Relaxed crystal structures

Cr2MoO6 (Pbcn), relaxed in r2SCAN+U:
{"group": "Pbcn", "cell": {"a": 13.623, "b": 5.571, "c": 4.904}, "sites": [["Mo", "4c", 0, 0.1811, 0.25], ["Cr", "8d", 0.1765, 0.351, 0.7543], ["O", "8d", 0.0876, 0.378, 0.4091], ["O", "8d", 0.0738, 0.115, 0.9311], ["O", "8d", 0.2549, 0.1109, 0.5872]]}

Fe2MoO6 (Aea2), relaxed in r2SCAN+U:
{"group": "Aea2", "cell": {"a": 7.081, "b": 12.331, "c": 5.316}, "sites": [["Mo", "4a", 0, 0, 0], ["Fe", "8b", 0.1301, 0.2484, 0.2922], ["O", "8b", 0.1285, 0.0898, 0.1946], ["O", "8b", 0.8608, 0.0876, 0.8093], ["O", "8b", 0.1188, 0.2425, 0.6414]]}

Fe2MoO6 (Pbcn), relaxed in r2SCAN+U:
{"group": "Pbcn", "cell": {"a": 13.908, "b": 5.667, "c": 4.907}, "sites": [["Mo", "4c", 0, 0.185, 0.25], ["Fe", "8d", 0.1784, 0.3291, 0.7539], ["O", "8d", 0.0842, 0.3737, 0.4133], ["O", "8d", 0.0734, 0.1126, 0.9347], ["O", "8d", 0.2592, 0.1098, 0.5914]]}

FeCrMoO6 (P21/c), relaxed in r2SCAN+U:
{"group": "P2_1/c", "cell": {"a": 4.92, "b": 13.754, "c": 5.616, "beta": 89.08}, "sites": [["Mo", "4e", 0.2495, 0.0013, 0.1837], ["Fe", "4e", 0.7598, 0.1824, 0.3274], ["Cr", "4e", 0.255, 0.1735, 0.6525], ["O", "4e", 0.4061, 0.0845, 0.3838], ["O", "4e", 0.9163, 0.0871, 0.6333], ["O", "4e", 0.9348, 0.0738, 0.1172], ["O", "4e", 0.4316, 0.0734, 0.8884], ["O", "4e", 0.5853, 0.2593, 0.1065], ["O", "4e", 0.0972, 0.2556, 0.8891]]}

Fe2MoO6 (P21/c), relaxed in r2SCAN+U:
{"group": "P2_1/c", "cell": {"a": 6.096, "b": 4.948, "c": 14.466, "beta": 102.13}, "sites": [["Mo", "4e", 0.7708, 0.3029, 0.0426], ["Fe", "4e", 0.0934, 0.8145, 0.184], ["Fe", "4e", 0.5922, 0.8144, 0.1862], ["O", "4e", 0.8719, 0.9897, 0.2442], ["O", "4e", 0.3717, 0.9892, 0.2433], ["O", "4e", 0.022, 0.1361, 0.0831], ["O", "4e", 0.5606, 0.1363, 0.0834], ["O", "4e", 0.7971, 0.6383, 0.0951], ["O", "4e", 0.2933, 0.6805, 0.0861]]}

FeInMoO6 (P21), relaxed in r2SCAN+U:
{"group": "P2_1", "cell": {"a": 6.431, "b": 5.016, "c": 14.791, "beta": 102.5}, "sites": [["Fe", "2a", 0.0963, 0.815, 0.9381], ["Fe", "2a", 0.5949, 0.8173, 0.9417], ["In", "2a", 0.911, 0.1718, 0.5735], ["In", "2a", 0.4114, 0.1712, 0.5719], ["Mo", "2a", 0.7757, 0.2913, 0.8031], ["Mo", "2a", 0.2346, 0.6827, 0.7189], ["O", "2a", 0.8717, 0.987, 0.9947], ["O", "2a", 0.3719, 0.9886, 0.9926], ["O", "2a", 0.0154, 0.1225, 0.84], ["O", "2a", 0.5737, 0.1232, 0.8406], ["O", "2a", 0.8013, 0.622, 0.8532], ["O", "2a", 0.2965, 0.6783, 0.8449], ["O", "2a", 0.1253, 0.0225, 0.502], ["O", "2a", 0.6269, 0.0233, 0.5025], ["O", "2a", 0.9935, 0.8423, 0.6783], ["O", "2a", 0.4345, 0.8431, 0.6781], ["O", "2a", 0.2102, 0.351, 0.6697], ["O", "2a", 0.7129, 0.3061, 0.6776]]}

FeInMoO6 (P21), relaxed in HSE06:
{"group": "P2_1", "cell": {"a": 6.443, "b": 5.017, "c": 14.794, "beta": 102.27}, "sites": [["Fe", "2a", 0.0988, 0.815, 0.9388], ["Fe", "2a", 0.598, 0.818, 0.9433], ["In", "2a", 0.9102, 0.176, 0.573], ["In", "2a", 0.4106, 0.1763, 0.572], ["Mo", "2a", 0.7747, 0.2897, 0.8036], ["Mo", "2a", 0.2321, 0.6872, 0.7189], ["O", "2a", 0.8717, 0.9876, 0.995], ["O", "2a", 0.3728, 0.9895, 0.9919], ["O", "2a", 0.0112, 0.1216, 0.8406], ["O", "2a", 0.5766, 0.1204, 0.8414], ["O", "2a", 0.799, 0.6164, 0.854], ["O", "2a", 0.2913, 0.6809, 0.8438], ["O", "2a", 0.1269, 0.0219, 0.5042], ["O", "2a", 0.6278, 0.0216, 0.5054], ["O", "2a", 0.995, 0.8468, 0.6784], ["O", "2a", 0.4297, 0.848, 0.6788], ["O", "2a", 0.2083, 0.3595, 0.6687], ["O", "2a", 0.7129, 0.3065, 0.6792]]}

CdFe2Mo2O10 (P21/c), relaxed in r2SCAN+U:
{"group": "P2_1/c", "cell": {"a": 6.287, "b": 5.039, "c": 24.692, "beta": 97.26}, "sites": [["Cd", "2a", 0, 0, 0], ["Cd", "2b", 0.5, 0, 0], ["Fe", "4e", 0.1082, 0.6307, 0.213], ["Fe", "4e", 0.6069, 0.6304, 0.2149], ["Mo", "4e", 0.8163, 0.1103, 0.134], ["Mo", "4e", 0.2913, 0.4999, 0.0827], ["O", "4e", 0.8724, 0.8056, 0.2466], ["O", "4e", 0.3738, 0.804, 0.2458], ["O", "4e", 0.0525, 0.9375, 0.1544], ["O", "4e", 0.6012, 0.9378, 0.1546], ["O", "4e", 0.8314, 0.4404, 0.1639], ["O", "4e", 0.3276, 0.4987, 0.1571], ["O", "4e", 0.0521, 0.647, 0.0552], ["O", "4e", 0.5033, 0.6469, 0.0553], ["O", "4e", 0.2782, 0.1673, 0.0566], ["O", "4e", 0.78, 0.1375, 0.0608]]}

NaFe4In5Mo6O32 (P1), relaxed in r2SCAN+U:
{"group": "P1", "cell": {"a": 6.479, "b": 5.073, "c": 19.811, "alpha": 95.63, "beta": 99.37, "gamma": 90.13}, "sites": [["Fe", "1a", 0.1496, 0.833, 0.0452], ["Fe", "1a", 0.6461, 0.8339, 0.042], ["Fe", "1a", 0.8491, 0.298, 0.9537], ["Fe", "1a", 0.3547, 0.3008, 0.9579], ["In", "1a", 0.2816, 0.293, 0.3144], ["In", "1a", 0.7813, 0.2938, 0.3155], ["In", "1a", 0.5863, 0.8348, 0.4231], ["In", "1a", 0.083, 0.8347, 0.42], ["In", "1a", 0.2217, 0.5635, 0.6922], ["Na", "1a", 0.7208, 0.5651, 0.6921], ["Mo", "1a", 0.9465, 0.3464, 0.1443], ["Mo", "1a", 0.478, 0.7637, 0.2075], ["Mo", "1a", 0.3826, 0.3894, 0.5281], ["Mo", "1a", 0.9206, 0.0289, 0.5931], ["Mo", "1a", 0.5223, 0.0992, 0.7911], ["Mo", "1a", 0.0603, 0.7326, 0.856], ["O", "1a", 0.8756, 0.989, 0.003], ["O", "1a", 0.3798, 0.9913, 0.0056], ["O", "1a", 0.1522, 0.1669, 0.1173], ["O", "1a", 0.714, 0.1672, 0.117], ["O", "1a", 0.9292, 0.6607, 0.1077], ["O", "1a", 0.4301, 0.7238, 0.1141], ["O", "1a", 0.2742, 0.9347, 0.2373], ["O", "1a", 0.7113, 0.9363, 0.2372], ["O", "1a", 0.4964, 0.4486, 0.2438], ["O", "1a", 0.9926, 0.397, 0.2374], ["O", "1a", 0.5567, 0.1605, 0.3666], ["O", "1a", 0.0565, 0.1614, 0.365], ["O", "1a", 0.3111, 0.6604, 0.3711], ["O", "1a", 0.8073, 0.6631, 0.3709], ["O", "1a", 0.5928, 0.5452, 0.5028], ["O", "1a", 0.1514, 0.5442, 0.4992], ["O", "1a", 0.3657, 0.0485, 0.4907], ["O", "1a", 0.8756, -0.0039, 0.4997], ["O", "1a", 0.7091, 0.9075, 0.6221], ["O", "1a", 0.1516, 0.8744, 0.6284], ["O", "1a", 0.9541, 0.3692, 0.628], ["O", "1a", 0.4169, 0.4059, 0.6204], ["O", "1a", 0.7318, 0.218, 0.7605], ["O", "1a", 0.2905, 0.2512, 0.7555], ["O", "1a", 0.4881, 0.7577, 0.7572], ["O", "1a", 0.0254, 0.7215, 0.764], ["O", "1a", 0.8493, 0.5695, 0.8798], ["O", "1a", 0.2911, 0.5706, 0.8829], ["O", "1a", 0.0776, 0.0743, 0.8931], ["O", "1a", 0.5708, 0.1374, 0.8847], ["O", "1a", 0.1235, 0.4877, 0.9957], ["O", "1a", 0.6223, 0.4871, 0.9943]]}

Fe2MoO6 (P-1), relaxed in r2SCAN+U:
{"group": "P-1", "cell": {"a": 6.215, "b": 5.17, "c": 7.978, "alpha": 111.88, "beta": 101.83, "gamma": 90.16}, "sites": [["Fe", "2i", 0.0892, 0.028, 0.352], ["Fe", "2i", 0.5833, 0.0369, 0.3523], ["Mo", "2i", 0.7752, 0.3555, 0.0958], ["O", "2i", 0.3735, 0.1992, 0.4926], ["O", "2i", 0.8729, 0.1976, 0.488], ["O", "2i", 0.0225, 0.2383, 0.1778], ["O", "2i", 0.5677, 0.2406, 0.1766], ["O", "2i", 0.799, 0.7301, 0.1766], ["O", "2i", 0.2901, 0.7859, 0.154]]}

Fe3CrMo2O12 (P-1), relaxed in r2SCAN+U:
{"group": "P-1", "cell": {"a": 6.083, "b": 4.925, "c": 14.414, "alpha": 89.91, "beta": 102.08, "gamma": 89.9}, "sites": [["Mo", "2i", 0.7697, 0.3037, 0.0431], ["Mo", "2i", 0.2296, 0.8025, 0.4579], ["Fe", "2i", 0.0974, 0.8179, 0.1869], ["Cr", "2i", 0.5911, 0.8167, 0.1785], ["Fe", "2i", 0.9041, 0.3169, 0.315], ["Fe", "2i", 0.4111, 0.3163, 0.3126], ["O", "2i", 0.8685, 0.9856, 0.2426], ["O", "2i", 0.3773, 0.986, 0.2417], ["O", "2i", 0.024, 0.1419, 0.0817], ["O", "2i", 0.5605, 0.133, 0.085], ["O", "2i", 0.7938, 0.6416, 0.0949], ["O", "2i", 0.298, 0.6786, 0.0861], ["O", "2i", 0.1281, 0.4871, 0.2546], ["O", "2i", 0.628, 0.4965, 0.2542], ["O", "2i", 0.9778, 0.6366, 0.4167], ["O", "2i", 0.44, 0.6363, 0.4164], ["O", "2i", 0.2027, 0.1372, 0.4041], ["O", "2i", 0.7066, 0.1807, 0.4127]]}

NaFe4In5Mo6O32 (P1), relaxed in r2SCAN+U:
{"group": "P1", "cell": {"a": 19.354, "b": 5.652, "c": 5.083, "alpha": 90.21, "beta": 91.61, "gamma": 89.95}, "sites": [["Fe", "1a", 0.126, 0.329, 0.754], ["Fe", "1a", 0.1276, 0.6567, 0.2597], ["Fe", "1a", 0.226, 0.1582, 0.2671], ["Fe", "1a", 0.227, 0.8303, 0.768], ["In", "1a", 0.4968, 0.244, 0.2357], ["In", "1a", 0.4953, 0.7717, 0.729], ["In", "1a", 0.6024, 0.2701, 0.7498], ["In", "1a", 0.6022, 0.7424, 0.2402], ["In", "1a", 0.8715, 0.7393, 0.2553], ["Na", "1a", 0.8709, 0.3244, 0.747], ["Mo", "1a", -0.0077, 0.2128, 0.2321], ["Mo", "1a", 0.0048, 0.8364, 0.7341], ["Mo", "1a", 0.353, 0.3066, 0.7653], ["Mo", "1a", 0.3541, 0.6851, 0.2651], ["Mo", "1a", 0.7469, 0.2232, 0.2652], ["Mo", "1a", 0.7408, 0.8434, 0.7647], ["O", "1a", 0.0458, 0.1361, 0.9114], ["O", "1a", 0.0538, 0.877, 0.4379], ["O", "1a", 0.0604, 0.3705, 0.4043], ["O", "1a", 0.0579, 0.6388, 0.9167], ["O", "1a", 0.1821, 0.1053, 0.5965], ["O", "1a", 0.1816, 0.8831, 0.0956], ["O", "1a", 0.1705, 0.3821, 0.0932], ["O", "1a", 0.1708, 0.6054, 0.5986], ["O", "1a", 0.3021, 0.3687, 0.4554], ["O", "1a", 0.3028, 0.6199, 0.9524], ["O", "1a", 0.2931, 0.1249, 0.9323], ["O", "1a", 0.2928, 0.8636, 0.4323], ["O", "1a", 0.4048, 0.3964, 0.0886], ["O", "1a", 0.4058, 0.5943, 0.5847], ["O", "1a", 0.4173, 0.1146, 0.661], ["O", "1a", 0.4171, 0.8783, 0.161], ["O", "1a", 0.5488, 0.4928, 0.4808], ["O", "1a", 0.5447, 0.5227, 0.9792], ["O", "1a", 0.5495, 0.0196, 0.98], ["O", "1a", 0.5522, 0.9943, 0.481], ["O", "1a", 0.6958, 0.1422, 0.5861], ["O", "1a", 0.6902, 0.9017, 0.0672], ["O", "1a", 0.6767, 0.3753, 0.1105], ["O", "1a", 0.6814, 0.6612, 0.598], ["O", "1a", 0.7962, 0.1238, 0.9894], ["O", "1a", 0.7986, 0.9422, 0.4671], ["O", "1a", 0.8039, 0.4418, 0.3866], ["O", "1a", 0.8071, 0.6613, 0.9028], ["O", "1a", 0.9457, 0.1124, 0.512], ["O", "1a", 0.9439, 0.9339, 0.0407], ["O", "1a", 0.9355, 0.4315, 0.1165], ["O", "1a", 0.9351, 0.6598, 0.6048]]}

NaFe4In5Mo6O32 (P1), relaxed in r2SCAN+U:
{"group": "P1", "cell": {"a": 19.508, "b": 5.716, "c": 5.047, "alpha": 90.38, "beta": 91, "gamma": 90.13}, "sites": [["Fe", "1a", 0.126, 0.329, 0.754], ["Fe", "1a", 0.1278, 0.6593, 0.2575], ["Fe", "1a", 0.2253, 0.1612, 0.2602], ["Fe", "1a", 0.2257, 0.8344, 0.7624], ["In", "1a", 0.4887, 0.1842, 0.177], ["In", "1a", 0.5025, 0.6934, 0.6787], ["In", "1a", 0.5952, 0.1948, 0.6806], ["Na", "1a", 0.6111, 0.6805, 0.1951], ["In", "1a", 0.8755, 0.7062, 0.2612], ["In", "1a", 0.876, 0.3239, 0.7641], ["Mo", "1a", 0.9981, 0.1879, 0.2586], ["Mo", "1a", 0.0035, 0.8376, 0.7522], ["Mo", "1a", 0.3492, 0.3092, 0.7546], ["Mo", "1a", 0.3504, 0.6855, 0.2563], ["Mo", "1a", 0.7497, 0.1895, 0.2602], ["Mo", "1a", 0.7444, 0.8124, 0.7619], ["O", "1a", 0.0461, 0.1281, 0.903], ["O", "1a", 0.0479, 0.8885, 0.4347], ["O", "1a", 0.0597, 0.3765, 0.407], ["O", "1a", 0.0575, 0.6394, 0.9185], ["O", "1a", 0.1797, 0.1065, 0.5901], ["O", "1a", 0.179, 0.8872, 0.0918], ["O", "1a", 0.1686, 0.3837, 0.0935], ["O", "1a", 0.1679, 0.6108, 0.5988], ["O", "1a", 0.2981, 0.3743, 0.4435], ["O", "1a", 0.2988, 0.623, 0.945], ["O", "1a", 0.2891, 0.1268, 0.9255], ["O", "1a", 0.2891, 0.8627, 0.4262], ["O", "1a", 0.4018, 0.4015, 0.07], ["O", "1a", 0.4019, 0.5953, 0.5705], ["O", "1a", 0.4115, 0.1235, 0.6436], ["O", "1a", 0.4103, 0.887, 0.1501], ["O", "1a", 0.5431, 0.4282, 0.4242], ["O", "1a", 0.5441, 0.4317, 0.9283], ["O", "1a", 0.5462, -0.0503, 0.9306], ["O", "1a", 0.5444, -0.0545, 0.4254], ["O", "1a", 0.6964, 0.1019, 0.5701], ["O", "1a", 0.7002, 0.905, 0.0583], ["O", "1a", 0.6886, 0.3662, 0.125], ["O", "1a", 0.686, 0.6219, 0.6277], ["O", "1a", 0.8055, 0.1139, 0.9687], ["O", "1a", 0.8007, 0.9019, 0.4598], ["O", "1a", 0.8113, 0.39, 0.4167], ["O", "1a", 0.8126, 0.6293, 0.9095], ["O", "1a", 0.9391, 0.1035, 0.5449], ["O", "1a", 0.9445, 0.9197, 0.0508], ["O", "1a", 0.9321, 0.4028, 0.1139], ["O", "1a", 0.9357, 0.6386, 0.6175]]}
